Relaxed structures from a DFT study of gaseous AsO2I; name: iododioxoarsenic

They can include metastable forms and fragments. An ion may have rearranged or come apart. Learned potentials proposed many of the starting structures.

The neutral form of AsO2I (1 As, 1 I and 2 O atoms, singlet), relaxed in ωB97X-D3(BJ):
4
pbc="F F F"
As -0.204 -0.019 -0.207
O -0.614 -1.522 -0.572
O -0.694 1.401 -0.759
I 1.512 0.141 1.538

The cation of AsO2I (1 As, 1 I and 2 O atoms, charge +1, doublet), relaxed in ωB97X-D3(BJ):
4
pbc="F F F"
As -0.167 0.155 -0.122
O -0.594 -1.47 -0.484
O -0.972 1.387 -0.692
I 1.733 -0.073 1.297

The anion of AsO2I (1 As, 1 I and 2 O atoms, charge -1, doublet), relaxed in ωB97X-D3(BJ):
4
pbc="F F F"
As -0.522 -0.157 0.052
O -0.265 -1.333 -1.067
O -1.013 1.343 -0.408
I 1.8 0.146 1.422
